Relaxed structures from a DFT study of Au on Si's site next to C on Si's site in Si (Fd-3m)

They can include metastable forms, forms that only their symmetry keeps from distorting, and reference structures, such as a clean host or a free molecule. Many lattices were held, and may come from another functional. Learned potentials proposed many of the starting structures, and made any amorphous part.

A supercell with the defect (1 Au, 1 C and 214 Si atoms, net moment 1 μB), relaxed in r2SCAN:
216
Lattice="16.3327 0 0 0 0 16.3327 0 -16.3327 0" pbc="T T T"
Si 0.681 -15.658 0.673
Si 6.114 -15.656 0.678
Si 11.568 -15.651 0.667
Si 3.399 -12.946 0.677
Si 8.844 -12.93 0.679
Si 14.293 -12.928 0.668
Si 0.678 -10.21 0.684
Si 6.122 -10.212 0.687
Si 11.569 -10.205 0.677
Si 3.398 -7.491 0.691
Si 8.847 -7.486 0.685
Si 14.295 -7.479 0.679
Si 0.679 -4.761 0.68
Si 6.125 -4.764 0.69
Si 11.578 -4.758 0.683
Si 3.398 -2.044 0.683
Si 8.847 -2.039 0.682
Si 14.295 -2.041 0.671
Si 10.204 -14.293 2.036
Si 15.651 -14.286 2.03
Si 2.034 -11.575 2.05
Si 7.482 -11.571 2.046
Si 12.931 -11.564 2.035
Si 10.208 -8.846 2.044
Si 2.038 -6.12 2.047
Si 12.939 -6.117 2.048
Si 4.758 -3.402 2.048
Si 10.211 -3.402 2.046
Si 15.653 -3.397 2.042
Si 2.037 -0.682 2.045
Si 12.928 -0.676 2.028
Si 4.754 -14.302 2.051
Si 4.759 -8.85 2.053
Si 15.657 -8.827 2.053
Si 7.485 -6.125 2.051
Si 7.463 -0.686 2.051
Si 3.389 -15.659 3.42
Si 8.831 -15.649 3.398
Si 14.281 -15.64 3.386
Si 0.675 -12.939 3.414
Si 6.114 -12.929 3.407
Si 11.562 -12.922 3.396
Si 3.395 -10.201 3.422
Si 8.841 -10.205 3.405
Si 14.289 -10.196 3.4
Si 6.118 -7.484 3.414
Si 11.568 -7.478 3.403
Si 0.672 -7.447 3.437
Si 3.392 -4.757 3.409
Si 8.842 -4.758 3.411
Si 14.296 -4.751 3.416
Si 0.67 -2.034 3.411
Si 6.086 -2.037 3.436
Si 11.576 -2.034 3.405
Si 2.026 -14.309 4.785
Si 7.469 -14.294 4.769
Si 12.923 -14.279 4.753
Si 4.752 -11.574 4.778
Si 10.201 -11.563 4.765
Si 15.649 -11.557 4.759
Si 2.032 -8.817 4.79
Si 7.48 -8.845 4.772
Si 12.932 -8.832 4.766
Si 4.753 -6.113 4.773
Si 10.21 -6.117 4.77
Si 15.662 -6.06 4.826
Si 2.036 -3.396 4.774
Si 7.474 -3.396 4.771
Si 12.945 -3.388 4.778
Si 4.701 -0.692 4.825
Si 10.199 -0.674 4.752
Si 15.633 -0.659 4.753
Si 0.66 -15.675 6.149
Si 6.103 -15.659 6.134
Si 11.549 -15.635 6.109
Si 3.389 -12.944 6.135
Si 8.83 -12.923 6.125
Si 14.28 -12.912 6.115
Si 0.677 -10.2 6.131
Si 6.11 -10.202 6.133
Si 11.564 -10.195 6.123
Si 8.842 -7.478 6.128
Si 14.295 -7.464 6.131
Si 6.11 -4.755 6.137
Si 11.579 -4.753 6.127
Si 8.846 -2.038 6.121
Si 14.305 -2.016 6.144
Si 3.393 -7.439 6.166
Si 0.669 -4.649 6.219
Si 3.296 -2.037 6.218
Si 4.702 -14.35 7.501
Si 10.199 -14.279 7.48
Si 15.634 -14.278 7.466
Si 2.036 -11.57 7.489
Si 7.461 -11.576 7.494
Si 12.926 -11.556 7.482
Si 4.75 -8.832 7.498
Si 10.216 -8.826 7.489
Si 15.653 -8.832 7.49
Si 7.477 -6.115 7.491
Si 12.985 -6.062 7.493
Si 4.739 -3.388 7.512
Si 10.21 -3.396 7.483
Si 7.488 -0.676 7.482
Si 12.912 -0.656 7.461
Si 2.025 -6.044 7.557
Si 15.786 -3.13 7.634
Si 1.769 -0.832 7.638
C 0.499 -1.867 8.671
Si 3.299 -15.745 8.844
Si 8.848 -15.65 8.843
Si 14.308 -15.673 8.821
Si 6.089 -12.963 8.847
Si 0.674 -12.938 8.841
Si 11.579 -12.935 8.84
Si 8.848 -10.21 8.845
Si 14.294 -10.201 8.846
Si 11.601 -7.453 8.84
Si 8.852 -4.762 8.845
Si 14.374 -4.663 8.843
Si 6.135 -2.04 8.844
Si 11.576 -2.034 8.837
Si 3.396 -10.208 8.851
Si 0.677 -7.468 8.862
Si 6.124 -7.481 8.853
Si 3.431 -4.708 8.953
Si 15.789 -0.83 9.935
Au 1.815 -3.15 9.955
Si 2.04 -14.301 10.204
Si 7.479 -14.299 10.203
Si 12.95 -14.308 10.193
Si 4.759 -11.574 10.208
Si 10.214 -11.575 10.206
Si 15.655 -11.57 10.202
Si 2.041 -8.842 10.211
Si 7.488 -8.849 10.215
Si 12.936 -8.837 10.204
Si 4.772 -6.123 10.248
Si 10.215 -6.123 10.205
Si 15.664 -6.088 10.212
Si 7.491 -3.405 10.208
Si 12.935 -3.398 10.202
Si 4.744 -0.705 10.194
Si 10.213 -0.68 10.201
Si 0.674 -15.749 11.454
Si 0.737 -4.745 11.545
Si 3.435 -2.148 11.511
Si 14.377 -2.04 11.467
Si 6.116 -15.664 11.563
Si 11.584 -15.658 11.557
Si 3.398 -12.937 11.564
Si 8.849 -12.94 11.564
Si 14.302 -12.947 11.557
Si 0.681 -10.21 11.567
Si 6.128 -10.219 11.571
Si 11.581 -10.214 11.562
Si 3.408 -7.501 11.585
Si 8.865 -7.497 11.569
Si 14.297 -7.472 11.563
Si 6.165 -4.784 11.589
Si 11.574 -4.761 11.563
Si 8.854 -2.043 11.566
Si 2.033 -0.752 12.849
Si 15.669 -14.355 12.866
Si 4.761 -14.3 12.92
Si 10.217 -14.3 12.922
Si 2.042 -11.575 12.926
Si 7.491 -11.58 12.93
Si 12.944 -11.579 12.92
Si 4.77 -8.862 12.939
Si 10.221 -8.858 12.93
Si 15.656 -8.839 12.922
Si 2.049 -6.12 12.922
Si 7.515 -6.143 12.946
Si 12.932 -6.122 12.926
Si 4.774 -3.442 12.929
Si 10.217 -3.403 12.926
Si 15.669 -3.409 12.891
Si 7.483 -0.687 12.921
Si 12.988 -0.693 12.868
Si 3.402 -15.694 14.246
Si 8.849 -15.656 14.284
Si 14.302 -15.663 14.268
Si 0.68 -12.966 14.254
Si 6.124 -12.94 14.292
Si 11.574 -12.932 14.283
Si 3.4 -10.219 14.297
Si 8.85 -10.214 14.291
Si 14.298 -10.209 14.283
Si 0.684 -7.484 14.288
Si 6.13 -7.495 14.298
Si 11.576 -7.489 14.291
Si 3.409 -4.782 14.304
Si 8.864 -4.766 14.3
Si 14.299 -4.759 14.274
Si 0.685 -2.06 14.271
Si 6.127 -2.047 14.288
Si 11.602 -2.039 14.257
Si 2.04 -14.317 15.625
Si 12.939 -14.297 15.635
Si 15.661 -11.582 15.632
Si 15.656 -6.118 15.643
Si 2.045 -3.407 15.649
Si 12.938 -3.401 15.641
Si 4.757 -0.692 15.642
Si 10.22 -0.687 15.632
Si 15.661 -0.687 15.635
Si 7.485 -14.299 15.652
Si 4.763 -11.579 15.657
Si 10.212 -11.573 15.65
Si 7.489 -8.854 15.658
Si 2.041 -8.849 15.654
Si 12.939 -8.848 15.65
Si 4.77 -6.136 15.665
Si 10.22 -6.129 15.661
Si 7.489 -3.411 15.654

A supercell with the defect (1 Au, 1 C and 62 Si atoms, net moment 1 μB), relaxed in r2SCAN:
64
Lattice="10.8884 0 0 0 0 10.8885 0 -10.8885 0" pbc="T T T"
Si 0.674 -10.283 0.578
Si 3.416 -2.126 0.625
Si 8.939 -2.044 0.589
Si 6.12 -10.23 0.666
Si 3.404 -7.504 0.697
Si 8.86 -7.493 0.669
Si 0.749 -4.766 0.681
Si 6.168 -4.778 0.694
Si 4.773 -8.869 2.041
Si 10.223 -8.883 1.994
Si 4.767 -3.443 2.036
Si 10.23 -3.422 2.012
Si 2.014 -0.738 1.981
Si 7.523 -0.699 1.983
Si 2.044 -6.142 2.057
Si 7.517 -6.142 2.057
Si 3.394 -10.234 3.384
Si 8.838 -10.203 3.37
Si 0.669 -7.493 3.41
Si 6.123 -7.488 3.404
Si 3.403 -4.781 3.419
Si 8.859 -4.753 3.407
Si 0.668 -2.055 3.398
Si 6.131 -2.038 3.4
Si 10.193 -0.663 4.741
Si 2.014 -8.861 4.777
Si 7.484 -8.841 4.758
Si 4.769 -6.128 4.785
Si 10.22 -6.077 4.799
Si 2.048 -3.402 4.764
Si 7.497 -3.41 4.777
Si 4.717 -0.698 4.788
Si 0.659 -10.222 6.14
Si 6.09 -10.19 6.109
Si 8.836 -7.453 6.119
Si 6.116 -4.751 6.143
Si 8.858 -2.014 6.137
Si 3.39 -7.469 6.151
Si 0.672 -4.661 6.199
Si 3.311 -2.037 6.199
Si 4.715 -8.87 7.504
Si 10.193 -8.822 7.469
Si 2.014 -6.061 7.544
Si 7.52 -6.065 7.501
Si 4.738 -3.387 7.508
Si 7.465 -0.653 7.459
Si 10.363 -3.133 7.626
Si 1.794 -0.811 7.617
C 0.54 -1.847 8.649
Si 3.31 -10.283 8.844
Si 8.861 -10.222 8.819
Si 6.13 -7.483 8.842
Si 8.938 -4.674 8.846
Si 6.133 -2.035 8.84
Si 0.667 -7.479 8.861
Si 3.415 -4.706 8.929
Si 10.365 -0.823 9.938
Au 1.758 -3.188 9.994
Si 7.498 -8.861 10.214
Si 2.047 -8.847 10.206
Si 4.765 -6.117 10.248
Si 10.228 -6.094 10.227
Si 7.501 -3.399 10.202
Si 4.739 -0.704 10.194

A supercell with the defect (1 Au, 1 C and 62 Si atoms, net moment 1 μB), relaxed in HSE06:
64
Lattice="10.8884 0 0 0 0 10.8885 0 -10.8885 0" pbc="T T T"
Si 0.671 -10.287 0.574
Si 3.425 -2.136 0.631
Si 8.938 -2.041 0.587
Si 6.12 -10.231 0.666
Si 3.406 -7.509 0.698
Si 8.863 -7.492 0.669
Si 0.752 -4.767 0.682
Si 6.173 -4.78 0.697
Si 4.774 -8.872 2.043
Si 10.224 -8.883 1.993
Si 4.774 -3.449 2.042
Si 10.233 -3.417 2.009
Si 2.012 -0.743 1.976
Si 7.524 -0.699 1.983
Si 2.052 -6.142 2.058
Si 7.52 -6.143 2.058
Si 3.392 -10.238 3.383
Si 8.836 -10.202 3.37
Si 0.668 -7.493 3.41
Si 6.123 -7.489 3.405
Si 3.405 -4.783 3.424
Si 8.862 -4.753 3.406
Si 0.668 -2.055 3.4
Si 6.13 -2.037 3.403
Si 10.192 -0.661 4.738
Si 2.016 -8.86 4.777
Si 7.484 -8.841 4.758
Si 4.771 -6.128 4.787
Si 10.221 -6.075 4.799
Si 2.047 -3.402 4.765
Si 7.498 -3.407 4.777
Si 4.714 -0.699 4.789
Si 0.656 -10.222 6.14
Si 6.087 -10.19 6.108
Si 8.834 -7.452 6.118
Si 6.116 -4.749 6.145
Si 8.857 -2.013 6.136
Si 3.39 -7.467 6.155
Si 0.67 -4.658 6.203
Si 3.305 -2.037 6.203
Si 4.714 -8.871 7.505
Si 10.192 -8.819 7.466
Si 2.012 -6.057 7.549
Si 7.52 -6.065 7.501
Si 4.739 -3.383 7.509
Si 7.464 -0.65 7.456
Si 10.357 -3.126 7.624
Si 1.784 -0.813 7.619
C 0.527 -1.848 8.651
Si 3.305 -10.287 8.843
Si 8.859 -10.22 8.817
Si 6.13 -7.485 8.841
Si 8.937 -4.671 8.843
Si 6.137 -2.034 8.839
Si 0.667 -7.482 8.861
Si 3.426 -4.715 8.94
Si 10.358 -0.82 9.931
Au 1.755 -3.167 9.971
Si 7.499 -8.861 10.211
Si 2.046 -8.848 10.206
Si 10.23 -6.092 10.222
Si 7.503 -3.399 10.202
Si 4.74 -0.704 10.19
Si 4.774 -6.125 10.255

A supercell with the defect (1 Au, 1 C and 62 Si atoms, net moment 1 μB), relaxed in PBEsol:
64
Lattice="10.8884 0 0 0 0 10.8885 0 -10.8885 0" pbc="T T T"
Si 0.676 -10.285 0.575
Si 3.403 -2.141 0.593
Si 8.945 -2.046 0.588
Si 6.119 -10.231 0.667
Si 3.402 -7.5 0.699
Si 8.86 -7.496 0.668
Si 6.171 -4.78 0.695
Si 0.761 -4.748 0.663
Si 4.772 -8.87 2.042
Si 10.226 -8.886 1.993
Si 4.761 -3.443 2.027
Si 10.231 -3.433 2.009
Si 2.02 -0.748 1.972
Si 7.525 -0.703 1.98
Si 2.034 -6.137 2.055
Si 7.522 -6.146 2.061
Si 3.39 -10.236 3.381
Si 8.838 -10.205 3.368
Si 0.665 -7.49 3.409
Si 6.123 -7.489 3.404
Si 3.404 -4.783 3.416
Si 8.86 -4.751 3.408
Si 0.668 -2.06 3.392
Si 6.127 -2.037 3.397
Si 10.196 -0.666 4.742
Si 2.012 -8.859 4.776
Si 7.486 -8.843 4.759
Si 4.77 -6.129 4.787
Si 10.222 -6.074 4.802
Si 2.051 -3.402 4.762
Si 7.495 -3.415 4.777
Si 4.714 -0.701 4.789
Si 0.663 -10.222 6.14
Si 6.089 -10.189 6.106
Si 8.836 -7.451 6.12
Si 6.116 -4.751 6.145
Si 8.859 -2.018 6.138
Si 3.386 -7.466 6.153
Si 0.674 -4.658 6.201
Si 3.31 -2.038 6.203
Si 4.713 -8.871 7.507
Si 10.195 -8.822 7.471
Si 7.523 -6.061 7.506
Si 4.739 -3.392 7.51
Si 7.466 -0.655 7.461
Si 2.018 -6.054 7.555
Si 10.373 -3.134 7.636
Si 1.798 -0.814 7.62
C 0.546 -1.844 8.648
Si 3.312 -10.288 8.845
Si 8.861 -10.221 8.822
Si 6.127 -7.48 8.841
Si 8.946 -4.674 8.849
Si 6.133 -2.036 8.841
Si 0.667 -7.476 8.866
Si 3.404 -4.677 8.943
Si 10.374 -0.831 9.939
Au 1.728 -3.175 9.978
Si 7.495 -8.862 10.22
Si 2.05 -8.846 10.206
Si 4.758 -6.11 10.248
Si 10.229 -6.093 10.241
Si 7.503 -3.399 10.202
Si 4.74 -0.706 10.2

A supercell with the defect (1 Au, 1 C and 62 Si atoms, net moment 1 μB), relaxed in RPBE:
64
Lattice="10.8884 0 0 0 0 10.8885 0 -10.8885 0" pbc="T T T"
Si 0.674 -10.284 0.578
Si 3.417 -2.129 0.62
Si 8.944 -2.043 0.589
Si 6.12 -10.232 0.666
Si 3.404 -7.504 0.699
Si 8.861 -7.495 0.668
Si 0.753 -4.767 0.682
Si 6.172 -4.778 0.694
Si 4.774 -8.872 2.043
Si 10.225 -8.885 1.993
Si 4.767 -3.445 2.036
Si 10.232 -3.427 2.011
Si 2.018 -0.741 1.98
Si 7.525 -0.702 1.981
Si 2.042 -6.144 2.061
Si 7.52 -6.144 2.059
Si 3.391 -10.234 3.384
Si 8.837 -10.203 3.369
Si 0.665 -7.493 3.411
Si 6.123 -7.489 3.404
Si 3.404 -4.783 3.42
Si 8.86 -4.751 3.408
Si 0.668 -2.057 3.397
Si 6.129 -2.036 3.398
Si 10.194 -0.664 4.741
Si 2.015 -8.859 4.776
Si 7.485 -8.842 4.759
Si 4.77 -6.129 4.788
Si 10.221 -6.075 4.8
Si 2.049 -3.402 4.764
Si 7.494 -3.412 4.776
Si 4.716 -0.7 4.788
Si 0.662 -10.219 6.137
Si 6.089 -10.189 6.108
Si 8.835 -7.452 6.119
Si 6.116 -4.751 6.145
Si 8.855 -2.017 6.134
Si 3.388 -7.468 6.152
Si 0.672 -4.661 6.199
Si 3.311 -2.036 6.2
Si 4.714 -8.87 7.506
Si 10.194 -8.821 7.47
Si 2.016 -6.061 7.547
Si 7.522 -6.063 7.505
Si 4.739 -3.389 7.508
Si 7.465 -0.654 7.46
Si 10.363 -3.134 7.625
Si 1.798 -0.806 7.611
C 0.534 -1.835 8.638
Si 3.311 -10.284 8.843
Si 8.858 -10.218 8.821
Si 6.129 -7.482 8.841
Si 8.943 -4.673 8.846
Si 6.134 -2.036 8.84
Si 0.666 -7.479 8.864
Si 3.417 -4.704 8.93
Si 10.365 -0.82 9.94
Au 1.739 -3.181 9.985
Si 7.495 -8.861 10.217
Si 2.048 -8.847 10.206
Si 10.228 -6.095 10.234
Si 7.504 -3.398 10.202
Si 4.739 -0.705 10.195
Si 4.765 -6.117 10.25
